Relaxed structures from a DFT study of a free-standing (111) film of 3 cation layers cut from polar orthorhombic (Pca21) ZrO2; polar axis c, with 4 H2O taken up on each face per 46 Å² cell

They can include metastable forms, forms that only their symmetry keeps from distorting, and reference structures, such as a clean host or a free molecule. Many lattices were held, and may come from another functional. Learned potentials proposed many of the starting structures, and made any amorphous part.

A film (16 H, 32 O and 12 Zr atoms), relaxed in r2SCAN+rVV10:
60
Lattice="7.1749 0 0 3.5716 6.3778 0 0 0 26.5" pbc="T T F"
H 3.433 5.023 7.006
H 4.666 2.29 7.557
H 2.331 3.245 7.624
H 7.934 3.211 7.667
O 3.539 4.318 7.65
O 5.565 2.007 7.791
O 1.544 2.653 7.835
H 5.917 4.93 7.754
H 6.014 2.908 7.876
H 0.766 0.507 8.042
H 8.546 5.864 8.038
O 6.623 4.382 8.116
O 1.08 0.133 8.873
O 8.78 5.871 8.971
O 3.638 2.555 9.488
Zr 3.502 4.742 9.747
Zr 5.289 1.422 10.095
Zr 1.852 1.759 10.052
O 6.996 2.499 10.068
Zr 7.18 4.632 10.161
O 3.389 0.257 10.693
O 9.041 3.84 10.687
O 5.183 4.475 10.772
O 10.104 6.37 11.079
O 4.734 2.002 11.992
O 1.631 1.536 12.052
O 7.217 4.583 12.333
Zr 3.471 0.459 12.896
Zr 5.387 3.708 12.945
O 3.398 4.446 12.967
Zr 7.155 0.228 13.075
Zr 8.842 3.428 13.122
O 6.943 2.258 13.592
O 5.405 5.795 13.66
O 8.771 6.355 13.793
O 2.926 2.04 14.181
O 5.219 3.487 14.98
O 8.176 4.012 14.968
O 7.267 0.302 15.308
Zr 6.972 2.409 15.743
O 3.311 0.066 16.011
Zr 5.18 5.345 16.023
Zr 8.945 5.736 15.992
Zr 3.547 2.295 16.164
O 3.295 4.337 16.347
O 5.36 1.416 16.54
O 1.536 2.119 16.909
O 6.327 3.883 17.193
H 1.382 1.308 17.486
H 7.054 4.316 17.699
O 4.761 6.164 17.921
O 8.551 5.201 17.97
H 9.113 4.474 18.266
O 3.797 2.619 18.43
H 3.97 5.879 18.389
H 4.716 2.896 18.555
H 3.669 1.732 18.943
H 2.539 0.082 19.077
H 7.62 6.144 19.068
O 3.383 0.355 19.494

A film (16 H, 32 O and 12 Zr atoms), relaxed in r2SCAN+rVV10:
60
Lattice="7.1749 0 0 3.5716 6.3778 0 0 0 26.4" pbc="T T F"
H 3.778 5.019 6.987
H 6.292 2.097 7.359
H 4.812 2.614 7.465
H 2.318 3.317 7.506
O 5.396 1.837 7.607
O 3.794 4.263 7.584
H 7.929 3.513 7.69
H 5.773 4.35 7.724
O 8.661 2.853 7.776
O 6.632 4.684 8.024
H 8.533 5.918 7.965
H 5.318 6.154 8.234
O 1.055 0.147 8.81
O 8.813 5.833 8.884
O 3.619 2.544 9.406
Zr 3.51 4.738 9.684
Zr 1.816 1.77 9.95
O 6.964 2.503 9.902
Zr 5.263 1.403 10.001
Zr 7.18 4.631 10.073
O 3.393 0.254 10.604
O 9.032 3.845 10.628
O 5.187 4.437 10.692
O 6.554 0.008 10.98
O 4.748 1.987 11.903
O 1.62 1.538 11.951
O 7.206 4.58 12.252
Zr 3.466 0.456 12.801
Zr 5.383 3.702 12.86
O 3.398 4.446 12.871
Zr 7.152 0.23 12.986
Zr 8.839 3.43 13.031
O 6.941 2.256 13.509
O 5.398 5.797 13.57
O 8.767 6.346 13.699
O 2.926 2.04 14.086
O 5.215 3.487 14.895
O 8.173 4.01 14.883
O 7.26 0.3 15.221
Zr 6.968 2.408 15.659
O 3.304 0.066 15.924
Zr 5.174 5.345 15.938
Zr 8.938 5.734 15.904
Zr 3.542 2.293 16.075
O 3.29 4.336 16.261
O 5.354 1.415 16.451
O 1.532 2.116 16.823
O 6.322 3.882 17.109
H 1.378 1.305 17.401
H 7.048 4.316 17.615
O 4.756 6.163 17.837
O 8.546 5.201 17.882
H 9.109 4.474 18.178
O 3.793 2.616 18.342
H 3.965 5.879 18.305
H 4.713 2.894 18.466
H 3.666 1.731 18.857
H 2.535 0.08 18.995
H 7.615 6.143 18.985
O 3.379 0.353 19.413

A film (16 H, 32 O and 12 Zr atoms), relaxed in r2SCAN+rVV10:
60
Lattice="7.1749 0 0 3.5716 6.3778 0 0 0 27.5" pbc="T T F"
H 3.403 4.993 7.025
H 4.635 2.272 7.576
H 2.303 3.21 7.644
H 7.908 3.179 7.691
O 3.509 4.29 7.67
O 5.533 1.984 7.808
H 5.905 4.91 7.77
O 1.517 2.618 7.855
H 5.987 2.881 7.891
H 0.761 0.473 8.061
O 6.604 4.355 8.135
H 8.52 5.852 8.063
O 1.069 0.099 8.895
O 8.752 5.854 8.997
O 3.608 2.524 9.513
Zr 3.476 4.715 9.764
Zr 5.261 1.401 10.122
Zr 1.822 1.732 10.075
O 6.973 2.47 10.081
Zr 7.146 4.606 10.183
O 3.362 0.228 10.732
O 9.01 3.821 10.705
O 5.155 4.433 10.789
O 10.093 6.345 11.095
O 4.725 1.968 12.025
O 1.604 1.529 12.076
O 7.185 4.543 12.362
Zr 3.445 0.426 12.933
Zr 5.349 3.685 12.989
O 3.366 4.415 12.985
Zr 7.129 0.203 13.084
Zr 8.809 3.408 13.129
O 6.912 2.226 13.639
O 5.363 5.777 13.624
O 8.755 6.305 13.819
O 2.918 2.03 14.188
O 5.192 3.493 15.034
O 8.184 3.959 15.007
O 7.253 0.245 15.345
Zr 6.963 2.368 15.774
O 3.287 0.026 15.924
Zr 8.932 5.695 15.995
Zr 5.16 5.325 16.137
Zr 3.51 2.264 16.154
O 5.327 1.389 16.518
O 3.246 4.295 16.488
O 1.528 2.065 16.948
O 6.344 3.813 17.25
H 1.42 1.272 17.564
H 7.052 4.255 17.768
O 8.41 5.415 18.023
O 4.862 6.129 17.981
H 7.869 6.138 18.363
O 3.912 2.304 18.456
H 4.866 2.475 18.457
H 4.329 5.704 18.669
H 3.508 3.092 18.917
H 9.472 4.889 18.991
O 3.063 4.539 19.567
H 2.753 4.56 20.475

A film (16 H, 32 O and 12 Zr atoms), relaxed in r2SCAN+rVV10:
60
Lattice="7.1749 0 0 3.5716 6.3778 0 0 0 27.4" pbc="T T F"
H 3.439 5.011 6.992
H 4.667 2.299 7.54
H 2.335 3.232 7.611
O 3.544 4.307 7.638
H 7.94 3.201 7.657
H 5.931 4.929 7.74
O 5.563 2.009 7.775
O 1.548 2.64 7.822
H 6.018 2.907 7.861
H 0.788 0.497 8.028
H 8.548 5.862 8.026
O 6.634 4.378 8.102
O 1.094 0.123 8.862
O 8.784 5.871 8.958
O 3.64 2.547 9.483
Zr 3.506 4.735 9.733
Zr 1.852 1.753 10.044
Zr 5.292 1.417 10.078
O 7 2.492 10.05
Zr 7.179 4.629 10.152
O 3.395 0.251 10.694
O 9.04 3.84 10.673
O 5.185 4.462 10.756
O 10.119 6.366 11.061
O 1.635 1.539 12.043
O 4.762 1.984 11.986
O 7.211 4.57 12.328
Zr 3.475 0.458 12.899
Zr 5.386 3.692 12.944
Zr 7.15 0.233 13.05
O 3.401 4.441 12.953
Zr 8.839 3.43 13.113
O 6.961 2.243 13.621
O 5.394 5.801 13.637
O 8.78 6.339 13.779
O 2.954 2.053 14.157
O 5.23 3.521 14.967
O 8.209 4.011 14.964
O 7.259 0.25 15.317
Zr 7.025 2.385 15.794
O 3.309 0.025 15.914
Zr 5.186 5.323 15.95
Zr 8.946 5.738 15.963
Zr 3.444 2.287 16.169
O 5.332 1.421 16.489
O 3.298 4.353 16.481
O 1.54 2.053 16.854
O 6.324 3.867 17.216
H 7.025 4.326 17.726
H 1.363 0.777 17.847
O 8.429 5.44 18.008
O 4.991 6.167 18.02
H 4.932 2.667 18.347
H 7.903 6.18 18.335
O 3.992 2.437 18.456
H 4.311 5.82 18.641
H 3.595 3.235 18.884
H 9.518 5.053 18.929
O 3.181 4.802 19.484
H 2.951 4.923 20.408

A film (16 H, 32 O and 12 Zr atoms), relaxed in r2SCAN+rVV10:
60
Lattice="7.1749 0 0 3.5716 6.3778 0 0 0 27.4" pbc="T T F"
H 3.753 4.991 7.012
H 6.264 2.075 7.389
H 4.783 2.592 7.493
H 2.294 3.29 7.531
O 5.367 1.815 7.636
O 3.768 4.235 7.61
H 7.905 3.488 7.718
H 5.75 4.323 7.749
O 8.636 2.828 7.803
O 6.607 4.66 8.049
H 8.506 5.905 7.995
H 5.3 6.125 8.259
O 1.036 0.117 8.836
O 8.785 5.814 8.913
O 3.589 2.516 9.436
Zr 3.484 4.713 9.709
O 6.939 2.477 9.922
Zr 5.235 1.383 10.035
Zr 1.786 1.745 9.974
Zr 7.146 4.607 10.1
O 3.367 0.227 10.644
O 9.001 3.827 10.652
O 5.158 4.4 10.715
O 10.112 6.362 11.002
O 4.737 1.955 11.939
O 1.592 1.531 11.976
O 7.175 4.543 12.284
Zr 3.441 0.425 12.842
Zr 5.346 3.682 12.905
O 3.366 4.418 12.893
Zr 7.127 0.208 13
Zr 8.807 3.411 13.038
O 5.358 5.78 13.538
O 6.913 2.227 13.557
O 8.752 6.3 13.728
O 2.918 2.033 14.093
O 5.189 3.495 14.95
O 8.184 3.96 14.922
O 7.249 0.248 15.26
Zr 6.962 2.371 15.691
O 3.284 0.03 15.834
Zr 8.928 5.696 15.907
Zr 5.157 5.328 16.048
Zr 3.508 2.266 16.065
O 5.324 1.391 16.43
O 3.243 4.297 16.4
O 1.527 2.066 16.862
O 6.342 3.817 17.165
H 1.42 1.273 17.478
H 7.049 4.26 17.683
O 8.407 5.418 17.935
O 4.861 6.132 17.894
H 7.868 6.143 18.275
O 3.91 2.307 18.367
H 4.864 2.479 18.368
H 4.328 5.707 18.582
H 3.505 3.094 18.828
H 9.47 4.892 18.904
O 3.062 4.543 19.479
H 2.752 4.564 20.388
